Relaxed point defects in GaAlN2 (P-4m2)

Each is one defect in a periodic cell, named by the atoms that it adds and removes. Nearby atoms may have rearranged, and its site needn't be the most stable one. Unless it was free, the lattice is the bulk crystal's, which may come from another functional.

Al in place of one N atom (Al41Ga40N79, charge -1, atomic moments summing to 0.7 μB), loosely relaxed in r2SCAN:
160
Lattice="6.2739 6.2739 0 -6.2739 6.2739 0 0 0 22.1432" pbc="T T T"
Ga -3.1 6.303 0.022
Ga -0.042 6.256 0.006
Ga -3.1 9.382 0.022
Ga -0.042 9.429 0.006
Al 4.704 7.842 0.064
Ga 0.334 2.968 0.249
Ga -5.937 6.444 0.253
N 3.002 7.842 0.918
N 0.019 7.843 1.134
N -3.13 4.722 1.163
N 0.05 4.717 1.173
N 3.144 4.689 1.163
N -3.048 7.843 1.173
N 0.051 10.968 1.173
Ga 1.491 1.568 2.265
Ga -1.534 4.66 2.302
Ga 4.74 4.75 2.302
Ga -1.525 7.843 2.322
Ga 1.615 7.842 2.267
Ga -1.148 1.568 2.45
Ga -4.674 4.717 2.355
Ga 1.6 4.693 2.355
N -1.542 3.176 3.541
N 1.637 3.159 3.514
N 4.732 6.234 3.541
N -4.637 6.251 3.515
N -1.525 6.26 3.451
N 1.615 6.296 3.45
N -1.525 9.425 3.451
N 1.615 9.388 3.45
Ga -3.11 3.135 4.62
Ga 0.058 3.155 4.628
Ga -6.216 6.255 4.628
Ga -3.079 6.267 4.612
Ga 0.037 6.277 4.588
Ga 3.164 6.276 4.62
Ga -3.08 9.417 4.611
Ga 0.037 9.407 4.588
N 0.031 1.568 5.776
N -3.109 4.703 5.79
N 0.037 4.729 5.78
N 3.164 4.708 5.79
N -3.096 7.842 5.772
N 0.027 7.842 5.758
N 3.155 7.842 5.781
N 0.037 10.955 5.781
Al -1.543 1.568 6.806
Al -4.676 4.702 6.819
Al -1.539 4.707 6.812
Al 1.598 4.709 6.819
Al -4.673 7.842 6.806
Al -1.538 7.842 6.811
Al 1.587 7.842 6.813
Al -1.54 10.977 6.812
N -1.549 3.136 7.884
N 1.586 3.135 7.885
N -4.688 6.275 7.885
N -1.549 6.276 7.888
N 1.583 6.278 7.891
N 4.725 6.274 7.884
N -1.549 9.408 7.888
N 1.583 9.407 7.891
Al -3.121 3.136 8.94
Al 0.015 3.135 8.94
Al -6.259 6.276 8.94
Al -3.122 6.275 8.941
Al 0.014 6.274 8.946
Al 3.153 6.275 8.94
Al -3.122 9.41 8.941
Al 0.014 9.41 8.946
N 0.005 1.568 10.014
N -3.131 4.705 10.012
N 0.005 4.704 10.014
N 3.143 4.706 10.012
N -3.132 7.842 10.014
N 0.005 7.842 10.018
N 3.143 7.842 10.013
N 0.005 10.981 10.014
Al -1.566 1.569 11.073
Al -4.702 4.706 11.072
Al -1.566 4.705 11.073
Al 1.572 4.705 11.072
Al -4.702 7.842 11.072
Al -1.566 7.842 11.074
Al 1.572 7.842 11.074
Al -1.566 10.98 11.073
N -1.574 3.136 12.14
N 1.565 3.137 12.139
N -4.709 6.274 12.139
N -1.574 6.273 12.14
N 1.564 6.273 12.14
N 4.7 6.275 12.14
N -1.574 9.412 12.14
N 1.564 9.411 12.14
Al -0.007 3.136 13.202
Al 3.131 3.137 13.204
Al -3.143 6.274 13.204
Al -0.007 6.273 13.203
Al 3.129 6.274 13.206
Al 6.267 6.275 13.202
Al -0.007 9.411 13.203
Al 3.129 9.411 13.205
N -0.011 1.569 14.267
N -3.153 4.706 14.268
N -0.017 4.703 14.264
N 3.121 4.705 14.268
N -3.15 7.843 14.268
N -0.019 7.842 14.265
N 3.116 7.843 14.271
N -0.017 10.982 14.264
Al 1.557 1.569 15.337
Al -1.585 4.707 15.333
Al 1.548 4.7 15.331
Al 4.689 4.705 15.333
Al -1.585 7.843 15.338
Al 1.541 7.843 15.338
Al 4.688 7.842 15.328
Al 1.548 10.986 15.331
N -1.59 3.133 16.373
N 1.553 3.136 16.383
N -4.721 6.275 16.383
N -1.592 6.272 16.379
N 1.523 6.264 16.373
N 4.684 6.278 16.373
N -1.592 9.413 16.379
N 1.523 9.421 16.373
Ga -0.02 3.135 17.528
Ga 3.097 6.254 17.507
Ga 6.254 6.276 17.528
Ga 3.097 9.431 17.507
Ga 3.121 3.134 17.551
Ga -3.153 6.277 17.551
Ga -0.039 6.263 17.552
Ga -0.039 9.422 17.552
N 3.032 7.843 18.597
N -0.016 1.569 18.671
N -3.157 4.696 18.665
N -0.053 4.68 18.681
N 3.117 4.715 18.665
N -3.16 7.843 18.684
N -0.052 7.843 18.667
N -0.053 11.006 18.681
Ga 4.611 7.842 19.653
Ga 1.531 4.682 19.796
Ga -1.597 7.843 19.847
Ga 1.508 7.843 19.816
Ga 1.531 11.004 19.796
Ga 1.549 1.569 19.868
Ga -1.607 4.663 19.867
Ga 4.667 4.748 19.867
N -1.759 3.048 20.949
N 1.651 3.167 20.945
N -4.624 6.244 20.945
N 1.439 6.248 20.903
N 4.514 6.363 20.949
N 1.439 9.437 20.903
N -1.577 6.254 20.975
N -1.577 9.431 20.975
Ga 2.906 6.133 22.089
Ga 2.907 9.552 22.089
